Relaxed crystal structures

CuAu4Be (P4/mmm), relaxed in r2SCAN:
{"group": "P4/mmm", "cell": {"a": 2.886, "c": 10.762}, "sites": [["Cu", "1a", 0, 0, 0], ["Au", "2g", 0, 0, 0.3641], ["Au", "2h", 0.5, 0.5, 0.1608], ["Be", "1d", 0.5, 0.5, 0.5]]}

NiCu2Au13 (I4/mmm), relaxed in r2SCAN:
{"group": "I4/mmm", "cell": {"a": 8.022, "c": 8.174}, "sites": [["Ni", "2a", 0, 0, 0], ["Au", "2b", 0, 0, 0.5], ["Cu", "4c", 0, 0.5, 0], ["Au", "8h", 0.2457, 0.2457, 0], ["Au", "16n", 0, 0.2526, 0.2459]]}

Cu2Au9Be (Cmcm), relaxed in r2SCAN:
{"group": "Cmcm", "cell": {"a": 3.36, "b": 9.186, "c": 24.707}, "sites": [["Be", "4c", 0, 0.1146, 0.25], ["Au", "4c", 0, 0.3945, 0.25], ["Cu", "8f", 0, 0.7161, 0.3035], ["Au", "8f", 0, 1.0073, 0.3363], ["Au", "8f", 0, 0.2903, 0.3846], ["Au", "8f", 0, 0.573, 0.4303], ["Au", "8f", 0, 0.8578, 0.477]]}

CuAu11 (Cmcm), relaxed in r2SCAN:
{"group": "Cmcm", "cell": {"a": 3.909, "b": 9.115, "c": 23.294}, "sites": [["Cu", "4c", 0, 0.0507, 0.25], ["Au", "4c", 0, 0.3541, 0.25], ["Au", "8f", 0, 0.6625, 0.3115], ["Au", "8f", 0, 0.9523, 0.3534], ["Au", "8f", 0, 0.2528, 0.3948], ["Au", "8f", 0, 0.5528, 0.437], ["Au", "8f", 0, 0.8512, 0.4784]]}

ThCuAu8 (Cmcm), relaxed in r2SCAN:
{"group": "Cmcm", "cell": {"a": 4.109, "b": 10.04, "c": 17.915}, "sites": [["Cu", "4c", 0, 0.866, 0.25], ["Th", "4c", 0, 0.1567, 0.25], ["Au", "8f", 0, 0.4503, 0.3294], ["Au", "8f", 0, 0.7379, 0.3753], ["Au", "8f", 0, 0.0523, 0.4236], ["Au", "8f", 0, 0.3513, 0.4767]]}

CuAu5As (P4/mmm), relaxed in PBEsol:
{"group": "P4/mmm", "cell": {"a": 4, "c": 7.618}, "sites": [["Au", "1a", 0, 0, 0], ["Cu", "1c", 0.5, 0.5, 0], ["Au", "4i", 0, 0.5, 0.2593], ["As", "1b", 0, 0, 0.5]]}

CuAu8As (P-31m), relaxed in PBEsol:
{"group": "P-31m", "cell": {"a": 4.908, "c": 8.672}, "sites": [["Cu", "1a", 0, 0, 0], ["Au", "2c", "1/3", "2/3", 0], ["Au", "6k", 0.3375, 0, 0.2702], ["As", "1b", 0, 0, 0.5]]}
